Relaxed structures: R32 Ni3Se2(01-12) on Fm-3m MnO(100)

3 cells of Ni3Se2(01-12) on 4 of MnO(100), with [2-1-10] along [01-1]; the film is strained by +3.3% and +0.0% in the plane and −1.2% along its normal. The learned potential PET-MAD placed the film on the substrate, for up to three pairs of terminations. DFT then relaxed up to 6 Å on each side of the interface, with the rest of the substrate held and the rest of the film rigid, and the same atoms of each slab alone.

The interface (72 Mn, 36 Ni, 72 O and 24 Se atoms), relaxed in r2SCAN+rVV10:
204
Lattice="0 6.158 0 -12.5646 0 0 0 0 46.08" pbc="T T F"
O -10.994 1.037 6.997
O -7.853 1.037 6.997
O -4.712 1.037 6.997
O -1.571 1.037 6.997
Mn -9.423 2.577 6.997
Mn -6.282 2.577 6.997
Mn -3.141 2.577 6.997
Mn 0 2.577 6.997
O -10.994 4.116 6.997
O -7.853 4.116 6.997
O -4.712 4.116 6.997
O -1.571 4.116 6.997
Mn -9.423 5.656 6.997
Mn -6.282 5.656 6.997
Mn -3.141 5.656 6.997
Mn 0 5.656 6.997
Mn -10.994 1.1 9.195
Mn -7.853 1.1 9.195
Mn -4.712 1.1 9.195
Mn -1.571 1.1 9.195
O -9.423 2.639 9.195
O -6.282 2.639 9.195
O -3.141 2.639 9.195
O 0 2.639 9.195
Mn -10.994 4.179 9.195
Mn -7.853 4.179 9.195
Mn -4.712 4.179 9.195
Mn -1.571 4.179 9.195
O -9.423 5.718 9.195
O -6.282 5.718 9.195
O -3.141 5.718 9.195
O 0 5.718 9.195
O -10.994 1.163 11.394
O -7.853 1.163 11.394
O -4.712 1.163 11.394
O -1.571 1.163 11.394
Mn -9.423 2.702 11.394
Mn -6.282 2.702 11.394
Mn -3.141 2.702 11.394
Mn 0 2.702 11.394
O -10.994 4.242 11.394
O -7.853 4.242 11.394
O -4.712 4.242 11.394
O -1.571 4.242 11.394
Mn -9.423 5.781 11.394
Mn -6.282 5.781 11.394
Mn -3.141 5.781 11.394
Mn 0 5.781 11.394
Mn -10.994 1.226 13.592
Mn -7.853 1.226 13.592
Mn -4.712 1.226 13.592
Mn -1.571 1.226 13.592
O -9.423 2.765 13.592
O -6.282 2.765 13.592
O -3.141 2.765 13.592
O 0 2.765 13.592
Mn -10.994 4.304 13.592
Mn -7.853 4.304 13.592
Mn -4.712 4.304 13.592
Mn -1.571 4.304 13.592
O -9.423 5.844 13.592
O -6.282 5.844 13.592
O -3.141 5.844 13.592
O 0 5.844 13.592
O -10.994 1.288 15.79
O -7.853 1.288 15.79
O -4.712 1.288 15.79
O -1.571 1.288 15.79
Mn -9.423 2.828 15.79
Mn -6.282 2.828 15.79
Mn -3.141 2.828 15.79
Mn 0 2.828 15.79
O -10.994 4.367 15.79
O -7.853 4.367 15.79
O -4.712 4.367 15.79
O -1.571 4.367 15.79
Mn -9.423 5.907 15.79
Mn -6.282 5.907 15.79
Mn -3.141 5.907 15.79
Mn 0 5.907 15.79
Mn -10.994 1.351 17.989
Mn -7.853 1.351 17.989
Mn -4.712 1.351 17.989
Mn -1.571 1.351 17.989
O -9.423 2.891 17.989
O -6.282 2.891 17.989
O -3.141 2.891 17.989
O 0 2.891 17.989
Mn -10.994 4.43 17.989
Mn -7.853 4.43 17.989
Mn -4.712 4.43 17.989
Mn -1.571 4.43 17.989
O -9.423 5.97 17.989
O -6.282 5.97 17.989
O -3.141 5.97 17.989
O 0 5.97 17.989
O -10.997 1.411 20.207
O -7.855 1.413 20.215
O -4.709 1.414 20.215
O -1.567 1.412 20.204
Mn -12.563 2.957 20.206
Mn -9.428 2.959 20.2
Mn -6.283 2.96 20.196
Mn -3.136 2.958 20.2
O -10.996 4.495 20.198
O -7.854 4.497 20.197
O -4.71 4.498 20.198
O -1.568 4.496 20.199
Mn -9.429 6.032 20.203
Mn -6.283 6.032 20.199
Mn -3.135 6.032 20.202
Mn 0.001 6.032 20.206
Mn -10.991 1.474 22.413
Mn -7.853 1.472 22.394
Mn -4.714 1.474 22.392
Mn -1.571 1.476 22.41
O -9.42 3.01 22.371
O -6.283 3.01 22.356
O -3.145 3.011 22.37
O 0.001 3.014 22.387
Mn -10.992 4.564 22.42
Mn -7.855 4.568 22.402
Mn -4.711 4.567 22.398
Mn -1.57 4.563 22.418
O -9.421 6.091 22.395
O -6.281 6.095 22.383
O -3.143 6.093 22.396
O 0 6.093 22.412
O -10.978 1.538 24.525
O -7.839 1.535 24.471
O -4.726 1.538 24.472
O -1.585 1.541 24.529
O -7.84 4.578 24.51
O -4.722 4.581 24.501
O -1.584 4.589 24.546
Mn -3.139 0.007 24.64
Mn -0.004 0.012 24.631
Mn -9.421 3.084 24.573
Mn -6.282 3.083 24.552
Mn -3.143 3.087 24.572
Mn 0 3.087 24.593
O -10.983 4.587 24.55
Mn -6.278 6.147 24.642
Mn -9.426 0 24.66
Se -4.101 0.148 27.318
Se -12.478 0.153 27.33
Se -8.31 0.161 27.313
Ni -6.212 5.745 28.047
Ni -10.395 5.715 28.093
Ni -2.013 5.711 28.09
Ni -9.163 1.5 28.967
Ni -4.962 1.501 28.965
Ni -0.794 1.494 28.971
Ni -12.442 5.375 29.523
Ni -8.252 5.386 29.505
Ni -4.066 5.378 29.51
Se -12.325 3.122 30.144
Se -8.136 3.129 30.139
Se -3.948 3.127 30.142
Se -6.17 6.155 30.335
Se -10.354 6.157 30.355
Se -1.987 6.152 30.354
Ni -10.274 2.316 30.982
Ni -6.087 2.313 30.978
Ni -1.904 2.312 30.984
Ni -9.235 4.588 31.694
Ni -5.055 4.59 31.69
Ni -0.864 4.588 31.697
Ni -12.391 2.332 32.41
Ni -8.202 2.334 32.408
Ni -4.015 2.335 32.41
Se -12.35 0.038 33.089
Se -8.162 0.038 33.089
Se -3.974 0.038 33.089
Se -10.307 3.115 33.2
Se -6.119 3.115 33.2
Se -1.931 3.115 33.2
Ni -10.279 5.417 33.887
Ni -6.091 5.417 33.887
Ni -1.903 5.417 33.887
Ni -9.229 1.518 34.603
Ni -5.041 1.518 34.603
Ni -0.853 1.518 34.603
Ni -12.389 5.404 35.325
Ni -8.201 5.404 35.325
Ni -4.012 5.404 35.325
Se -12.308 3.101 35.946
Se -8.12 3.101 35.946
Se -3.932 3.101 35.946
Se -10.337 0.058 36.141
Se -6.149 0.058 36.141
Se -1.96 0.058 36.141
Ni -10.214 2.265 36.79
Ni -6.026 2.265 36.79
Ni -1.838 2.265 36.79
Ni -9.403 4.553 37.301
Ni -5.215 4.553 37.301
Ni -1.026 4.553 37.301
Ni -12.225 2.717 38.179
Ni -8.037 2.717 38.179
Ni -3.848 2.717 38.179
Se -10.138 3.174 38.997
Se -5.95 3.174 38.997
Se -1.762 3.174 38.997

The strained slab of R32 Ni3Se2(01-12) alone (36 Ni and 24 Se atoms), relaxed in r2SCAN+rVV10:
60
Lattice="0 6.158 0 -12.5646 0 0 0 0 25.6" pbc="T T F"
Se -12.513 0.123 6.992
Se -8.324 0.123 6.992
Se -4.136 0.123 6.992
Ni -10.423 5.741 7.76
Ni -6.235 5.741 7.76
Ni -2.047 5.741 7.76
Ni -9.154 1.489 8.631
Ni -4.966 1.489 8.631
Ni -0.778 1.489 8.631
Ni -12.462 5.376 9.169
Ni -8.274 5.376 9.169
Ni -4.085 5.376 9.169
Se -12.341 3.128 9.797
Se -8.152 3.128 9.797
Se -3.964 3.128 9.797
Se -10.375 0.002 10.011
Se -6.187 0.002 10.011
Se -1.999 0.002 10.011
Ni -10.289 2.32 10.633
Ni -6.101 2.32 10.633
Ni -1.913 2.32 10.633
Ni -9.252 4.593 11.35
Ni -5.064 4.593 11.35
Ni -0.875 4.593 11.35
Ni -12.402 2.335 12.062
Ni -8.213 2.335 12.062
Ni -4.025 2.335 12.062
Se -12.362 0.04 12.743
Se -8.174 0.04 12.743
Se -3.986 0.04 12.743
Se -10.319 3.117 12.854
Se -6.131 3.117 12.854
Se -1.943 3.117 12.854
Ni -10.291 5.419 13.541
Ni -6.103 5.419 13.541
Ni -1.915 5.419 13.541
Ni -9.241 1.52 14.257
Ni -5.053 1.52 14.257
Ni -0.865 1.52 14.257
Ni -12.401 5.406 14.979
Ni -8.213 5.406 14.979
Ni -4.024 5.406 14.979
Se -12.32 3.103 15.6
Se -8.132 3.103 15.6
Se -3.944 3.103 15.6
Se -10.349 0.059 15.795
Se -6.161 0.059 15.795
Se -1.972 0.059 15.795
Ni -10.226 2.267 16.444
Ni -6.038 2.267 16.444
Ni -1.85 2.267 16.444
Ni -9.415 4.555 16.955
Ni -5.227 4.555 16.955
Ni -1.038 4.555 16.955
Ni -12.237 2.719 17.833
Ni -8.049 2.719 17.833
Ni -3.86 2.719 17.833
Se -10.15 3.176 18.651
Se -5.962 3.176 18.651
Se -1.774 3.176 18.651
